Relaxed structures from a DFT study of SiHF adsorbed on Co/Si-terminated CoSi(100)

They can include metastable forms and reference structures, such as a clean host or a free molecule. Learned potentials proposed many of the starting structures, and made any amorphous part.

A slab (Co48FHSi49), relaxed in rev-vdW-DF2 with the first 48 atoms held:
99
Lattice="12.4992 0 0 -3.1248 9.3744 0 0 0 22.5" pbc="T T F"
Co 0 2.219 6
Co 6.25 2.219 6
Co 3.125 5.344 6
Co 9.374 5.344 6
Co 0 8.469 6
Co 6.25 8.469 6
Si 0.983 0 6.055
Si 7.232 0 6.055
Si 4.107 3.125 6.055
Si 10.357 3.125 6.055
Si 0.983 6.25 6.055
Si 7.232 6.25 6.055
Si 4.687 0.58 6.874
Si 10.937 0.58 6.874
Co 2.468 1.562 6.929
Co 8.718 1.562 6.929
Si 1.562 3.704 6.874
Si 7.812 3.704 6.874
Co -0.657 4.687 6.929
Co 5.593 4.687 6.929
Si -1.562 6.829 6.874
Si 4.687 6.829 6.874
Co 2.468 7.812 6.929
Co 8.718 7.812 6.929
Co 4.687 2.468 8.21
Co 10.937 2.468 8.21
Co 1.562 5.593 8.21
Co 7.812 5.593 8.21
Co -1.562 8.718 8.21
Co 4.687 8.718 8.21
Si 0.58 1.562 8.264
Si 6.829 1.562 8.264
Si 3.704 4.687 8.264
Si 9.954 4.687 8.264
Si 0.58 7.812 8.264
Si 6.829 7.812 8.264
Co 5.344 0 9.139
Co 11.594 0 9.139
Si 3.125 0.983 9.084
Si 9.374 0.983 9.084
Co 2.219 3.125 9.139
Co 8.469 3.125 9.139
Si 0 4.107 9.084
Si 6.25 4.107 9.084
Co -0.906 6.25 9.139
Co 5.344 6.25 9.139
Si 3.125 7.232 9.084
Si 9.374 7.232 9.084
Co 0.008 2.222 10.407
Co 6.255 2.212 10.428
Co 3.143 5.344 10.427
Co 9.382 5.342 10.424
Co 0.021 8.468 10.417
Co 6.26 8.47 10.423
Si 4.103 3.118 10.501
Si 10.352 3.131 10.474
Si 0.99 6.255 10.491
Si 7.23 6.259 10.505
Si -2.137 9.37 10.485
Si 4.11 9.371 10.502
Si 4.686 0.566 11.318
Si 10.944 0.57 11.31
Co 8.733 1.534 11.313
Si 1.583 3.719 11.296
Si 7.812 3.69 11.306
Co -0.638 4.661 11.301
Co 5.603 4.658 11.314
Si -1.555 6.79 11.288
Si 4.705 6.826 11.306
Co 2.5 7.791 11.31
Co 8.719 7.816 11.346
Co 2.481 1.527 11.353
Co 4.717 2.486 12.622
Co 10.949 2.501 12.578
Co 1.608 5.635 12.613
Co 7.847 5.6 12.616
Co -1.479 8.649 12.588
Co 4.77 8.748 12.635
Si 0.564 1.67 12.685
Si 6.846 1.547 12.833
Si 0.635 7.792 12.847
Si 3.729 4.677 12.864
Si 9.982 4.655 12.852
Si 6.905 7.816 12.927
Co 2.171 3.107 13.418
Co 8.457 3.059 13.419
Co -0.924 6.193 13.412
Co 5.349 6.207 13.398
Co 2.215 9.323 13.419
Si 9.493 0.955 13.479
Si 0.077 4.103 13.478
Si 6.332 4.059 13.472
Si 9.442 7.136 13.465
Si 3.237 7.206 13.472
Co 8.596 9.366 13.521
Si 3.204 0.97 13.588
Si 1.16 0.065 14.658
H 11.922 0.32 15.053
F -1.631 8.861 16.127

A slab (Co48FHSi49), relaxed in rev-vdW-DF2 with the first 48 atoms held:
99
Lattice="12.4992 0 0 -3.1248 9.3744 0 0 0 22.5" pbc="T T F"
Co 0 2.219 6
Co 6.25 2.219 6
Co 3.125 5.344 6
Co 9.374 5.344 6
Co 0 8.469 6
Co 6.25 8.469 6
Si 0.983 0 6.055
Si 7.232 0 6.055
Si 4.107 3.125 6.055
Si 10.357 3.125 6.055
Si 0.983 6.25 6.055
Si 7.232 6.25 6.055
Si 4.687 0.58 6.874
Si 10.937 0.58 6.874
Co 2.468 1.562 6.929
Co 8.718 1.562 6.929
Si 1.562 3.704 6.874
Si 7.812 3.704 6.874
Co -0.657 4.687 6.929
Co 5.593 4.687 6.929
Si -1.562 6.829 6.874
Si 4.687 6.829 6.874
Co 2.468 7.812 6.929
Co 8.718 7.812 6.929
Co 4.687 2.468 8.21
Co 10.937 2.468 8.21
Co 1.562 5.593 8.21
Co 7.812 5.593 8.21
Co -1.562 8.718 8.21
Co 4.687 8.718 8.21
Si 0.58 1.562 8.264
Si 6.829 1.562 8.264
Si 3.704 4.687 8.264
Si 9.954 4.687 8.264
Si 0.58 7.812 8.264
Si 6.829 7.812 8.264
Co 5.344 0 9.139
Co 11.594 0 9.139
Si 3.125 0.983 9.084
Si 9.374 0.983 9.084
Co 2.219 3.125 9.139
Co 8.469 3.125 9.139
Si 0 4.107 9.084
Si 6.25 4.107 9.084
Co -0.906 6.25 9.139
Co 5.344 6.25 9.139
Si 3.125 7.232 9.084
Si 9.374 7.232 9.084
Co 0.005 2.212 10.428
Co 6.258 2.221 10.407
Co 3.132 5.342 10.424
Co 9.392 5.344 10.427
Co 0.01 8.471 10.423
Co 6.27 8.468 10.416
Si 4.102 3.131 10.474
Si 10.353 3.117 10.501
Si 0.98 6.258 10.505
Si 7.239 6.255 10.491
Si -2.14 9.371 10.502
Si 4.113 9.371 10.484
Si 4.695 0.57 11.31
Si 10.935 0.566 11.319
Co 2.484 1.533 11.314
Si 1.563 3.689 11.306
Si 7.832 3.72 11.295
Co -0.647 4.658 11.313
Co 5.611 4.66 11.3
Si -1.545 6.827 11.306
Si 4.694 6.79 11.287
Co 2.469 7.816 11.345
Co 8.75 7.791 11.311
Co 8.732 1.527 11.353
Co 4.701 2.501 12.579
Co 10.966 2.486 12.623
Co 1.597 5.6 12.615
Co 7.858 5.637 12.613
Co 4.768 8.649 12.584
Co -1.48 8.749 12.635
Si 6.816 1.669 12.685
Si 0.596 1.547 12.833
Si 6.883 7.793 12.845
Si 3.732 4.655 12.851
Si 9.979 4.678 12.864
Si 0.656 7.817 12.927
Co 2.207 3.058 13.42
Co 8.421 3.109 13.414
Co -0.901 6.208 13.398
Co 5.325 6.193 13.412
Co 8.463 9.323 13.421
Si 3.245 0.954 13.481
Si 0.082 4.059 13.472
Si 6.328 4.103 13.477
Si 3.191 7.135 13.464
Si 9.487 7.206 13.472
Co 2.347 9.367 13.522
Si 9.451 0.972 13.593
Si 7.414 0.048 14.659
H 5.694 0.335 15.051
F 4.621 8.826 16.122

A slab (Co48FHSi49), relaxed in rev-vdW-DF2 with the first 48 atoms held:
99
Lattice="12.4992 0 0 -3.1248 9.3744 0 0 0 22.5" pbc="T T F"
Co 0 2.219 6
Co 6.25 2.219 6
Co 3.125 5.344 6
Co 9.374 5.344 6
Co 0 8.469 6
Co 6.25 8.469 6
Si 0.983 0 6.055
Si 7.232 0 6.055
Si 4.107 3.125 6.055
Si 10.357 3.125 6.055
Si 0.983 6.25 6.055
Si 7.232 6.25 6.055
Si 4.687 0.58 6.874
Si 10.937 0.58 6.874
Co 2.468 1.562 6.929
Co 8.718 1.562 6.929
Si 1.562 3.704 6.874
Si 7.812 3.704 6.874
Co -0.657 4.687 6.929
Co 5.593 4.687 6.929
Si -1.562 6.829 6.874
Si 4.687 6.829 6.874
Co 2.468 7.812 6.929
Co 8.718 7.812 6.929
Co 4.687 2.468 8.21
Co 10.937 2.468 8.21
Co 1.562 5.593 8.21
Co 7.812 5.593 8.21
Co -1.562 8.718 8.21
Co 4.687 8.718 8.21
Si 0.58 1.562 8.264
Si 6.829 1.562 8.264
Si 3.704 4.687 8.264
Si 9.954 4.687 8.264
Si 0.58 7.812 8.264
Si 6.829 7.812 8.264
Co 5.344 0 9.139
Co 11.594 0 9.139
Si 3.125 0.983 9.084
Si 9.374 0.983 9.084
Co 2.219 3.125 9.139
Co 8.469 3.125 9.139
Si 0 4.107 9.084
Si 6.25 4.107 9.084
Co -0.906 6.25 9.139
Co 5.344 6.25 9.139
Si 3.125 7.232 9.084
Si 9.374 7.232 9.084
Co 0.008 2.209 10.421
Co 6.26 2.215 10.424
Co 9.384 5.344 10.423
Co 3.14 5.355 10.425
Co 0.016 8.46 10.427
Co 6.258 8.466 10.428
Si 7.234 0.001 10.493
Si 4.109 3.129 10.481
Si 10.355 3.125 10.49
Si 0.981 6.255 10.493
Si 7.234 6.254 10.494
Si -2.139 9.368 10.492
Si 4.697 0.568 11.308
Si 10.942 0.57 11.305
Co 2.488 1.527 11.304
Co 8.737 1.542 11.314
Si 1.565 3.67 11.295
Si 7.814 3.713 11.294
Co -0.649 4.66 11.306
Co 5.603 4.678 11.311
Si -1.555 6.819 11.303
Si 4.701 6.831 11.31
Co 8.742 7.788 11.311
Co 2.491 7.803 11.379
Co 4.72 2.48 12.595
Co 10.984 2.495 12.604
Co 1.563 5.548 12.588
Co 7.848 5.618 12.62
Co -1.503 8.743 12.617
Co 4.798 8.758 12.656
Si 0.608 1.547 12.832
Si 6.842 1.613 12.772
Si 3.757 4.609 12.842
Si 9.981 4.679 12.848
Si 0.605 7.799 12.854
Si 6.898 7.79 12.855
Co 2.212 3.045 13.414
Co 8.444 3.094 13.399
Co -0.915 6.199 13.402
Co 5.301 6.242 13.44
Si 3.103 6.942 13.449
Co 8.474 9.329 13.408
Si 3.222 0.946 13.474
Si 9.491 0.977 13.489
Si 0.071 4.045 13.476
Si 6.323 4.1 13.497
Si 9.475 7.202 13.48
Co 2.273 9.331 13.504
Si 4.007 8.666 14.696
H 5.669 0.201 15.053
F 4.607 8.718 16.182

A slab (Co48FHSi49), relaxed in rev-vdW-DF2 with the first 48 atoms held:
99
Lattice="12.4992 0 0 -3.1248 9.3744 0 0 0 22.5" pbc="T T F"
Co 0 2.219 6
Co 6.25 2.219 6
Co 3.125 5.344 6
Co 9.374 5.344 6
Co 0 8.469 6
Co 6.25 8.469 6
Si 0.983 0 6.055
Si 7.232 0 6.055
Si 4.107 3.125 6.055
Si 10.357 3.125 6.055
Si 0.983 6.25 6.055
Si 7.232 6.25 6.055
Si 4.687 0.58 6.874
Si 10.937 0.58 6.874
Co 2.468 1.562 6.929
Co 8.718 1.562 6.929
Si 1.562 3.704 6.874
Si 7.812 3.704 6.874
Co -0.657 4.687 6.929
Co 5.593 4.687 6.929
Si -1.562 6.829 6.874
Si 4.687 6.829 6.874
Co 2.468 7.812 6.929
Co 8.718 7.812 6.929
Co 4.687 2.468 8.21
Co 10.937 2.468 8.21
Co 1.562 5.593 8.21
Co 7.812 5.593 8.21
Co -1.562 8.718 8.21
Co 4.687 8.718 8.21
Si 0.58 1.562 8.264
Si 6.829 1.562 8.264
Si 3.704 4.687 8.264
Si 9.954 4.687 8.264
Si 0.58 7.812 8.264
Si 6.829 7.812 8.264
Co 5.344 0 9.139
Co 11.594 0 9.139
Si 3.125 0.983 9.084
Si 9.374 0.983 9.084
Co 2.219 3.125 9.139
Co 8.469 3.125 9.139
Si 0 4.107 9.084
Si 6.25 4.107 9.084
Co -0.906 6.25 9.139
Co 5.344 6.25 9.139
Si 3.125 7.232 9.084
Si 9.374 7.232 9.084
Co 0.013 2.21 10.428
Co 6.244 2.22 10.39
Co 9.386 5.33 10.431
Co 3.136 5.359 10.432
Co 0.008 8.46 10.42
Co 6.26 8.458 10.438
Si 4.096 3.143 10.472
Si 10.359 3.119 10.495
Si 7.236 6.242 10.496
Si 0.981 6.256 10.506
Si -2.136 9.364 10.504
Si 4.116 9.356 10.489
Si 4.674 0.562 11.298
Si 10.965 0.563 11.291
Co 2.487 1.528 11.324
Co 8.742 1.54 11.321
Si 1.566 3.688 11.306
Si 7.831 3.699 11.314
Co -0.649 4.647 11.322
Co 5.607 4.676 11.294
Si -1.549 6.806 11.306
Si 4.694 6.831 11.324
Co 2.49 7.809 11.348
Co 8.749 7.769 11.31
Si 6.768 1.639 12.574
Co 4.689 2.512 12.572
Co 10.976 2.477 12.623
Co 1.598 5.602 12.613
Co 7.846 5.586 12.628
Co -1.482 8.723 12.626
Co 4.76 8.774 12.688
Si 3.73 4.683 12.845
Si 6.887 7.761 12.843
Si 0.622 1.537 12.857
Si 9.947 4.608 12.884
Si 0.643 7.802 12.912
Si 9.542 0.868 13.449
Co 2.217 3.064 13.413
Co -0.914 6.176 13.398
Co 5.314 6.222 13.432
Co 8.504 9.294 13.383
Si 3.26 0.95 13.51
Co 8.369 2.951 13.536
Si 0.097 4.053 13.477
Si 6.284 4.088 13.47
Si 3.192 7.18 13.514
Si 9.486 7.167 13.466
Co 2.31 9.363 13.468
Si 7.225 0.395 14.78
H 7.693 1.996 14.92
F 4.673 9.144 16.16

A slab (Co48FHSi49), relaxed in rev-vdW-DF2 with the first 48 atoms held:
99
Lattice="12.4992 0 0 -3.1248 9.3744 0 0 0 22.5" pbc="T T F"
Co 0 2.219 6
Co 6.25 2.219 6
Co 3.125 5.344 6
Co 9.374 5.344 6
Co 0 8.469 6
Co 6.25 8.469 6
Si 0.983 0 6.055
Si 7.232 0 6.055
Si 4.107 3.125 6.055
Si 10.357 3.125 6.055
Si 0.983 6.25 6.055
Si 7.232 6.25 6.055
Si 4.687 0.58 6.874
Si 10.937 0.58 6.874
Co 2.468 1.562 6.929
Co 8.718 1.562 6.929
Si 1.562 3.704 6.874
Si 7.812 3.704 6.874
Co -0.657 4.687 6.929
Co 5.593 4.687 6.929
Si -1.562 6.829 6.874
Si 4.687 6.829 6.874
Co 2.468 7.812 6.929
Co 8.718 7.812 6.929
Co 4.687 2.468 8.21
Co 10.937 2.468 8.21
Co 1.562 5.593 8.21
Co 7.812 5.593 8.21
Co -1.562 8.718 8.21
Co 4.687 8.718 8.21
Si 0.58 1.562 8.264
Si 6.829 1.562 8.264
Si 3.704 4.687 8.264
Si 9.954 4.687 8.264
Si 0.58 7.812 8.264
Si 6.829 7.812 8.264
Co 5.344 0 9.139
Co 11.594 0 9.139
Si 3.125 0.983 9.084
Si 9.374 0.983 9.084
Co 2.219 3.125 9.139
Co 8.469 3.125 9.139
Si 0 4.107 9.084
Si 6.25 4.107 9.084
Co -0.906 6.25 9.139
Co 5.344 6.25 9.139
Si 3.125 7.232 9.084
Si 9.374 7.232 9.084
Co 0.011 2.214 10.42
Co 6.263 2.224 10.434
Co 3.137 5.344 10.42
Co 9.39 5.335 10.416
Co 0.014 8.468 10.428
Co 6.249 8.466 10.432
Si 0.986 0.004 10.485
Si 4.113 3.134 10.5
Si 10.357 3.121 10.49
Si 7.233 6.248 10.485
Si 0.983 6.253 10.486
Si 4.102 9.37 10.502
Si 4.697 0.584 11.308
Si 10.942 0.57 11.297
Co 2.49 1.538 11.309
Co 8.733 1.522 11.326
Si 1.57 3.677 11.293
Si 7.827 3.689 11.302
Co -0.64 4.661 11.306
Si -1.561 6.816 11.298
Si 4.676 6.824 11.332
Co 2.493 7.793 11.332
Co 8.749 7.784 11.288
Co 5.598 4.695 11.351
Co 4.733 2.514 12.624
Co 10.985 2.486 12.601
Co 1.569 5.567 12.591
Co 7.885 5.602 12.588
Co -1.534 8.746 12.601
Co 4.755 8.703 12.692
Si 0.611 1.549 12.848
Si 6.857 1.56 12.844
Si 9.994 4.668 12.843
Si 0.557 7.834 12.804
Si 6.913 7.774 12.785
Si 3.736 4.68 12.857
Co 2.211 3.073 13.406
Co 8.476 3.071 13.405
Co -0.916 6.201 13.4
Co 8.464 9.318 13.394
Co 2.185 9.356 13.409
Si 9.486 0.944 13.489
Si 3.214 0.964 13.478
Si 0.077 4.051 13.47
Si 6.375 4.06 13.497
Co 5.439 6.163 13.513
Si 9.47 7.197 13.473
Si 2.864 7.139 13.551
Si 4.675 7.838 14.74
H 5.553 6.373 15.084
F 4.798 8.443 16.22
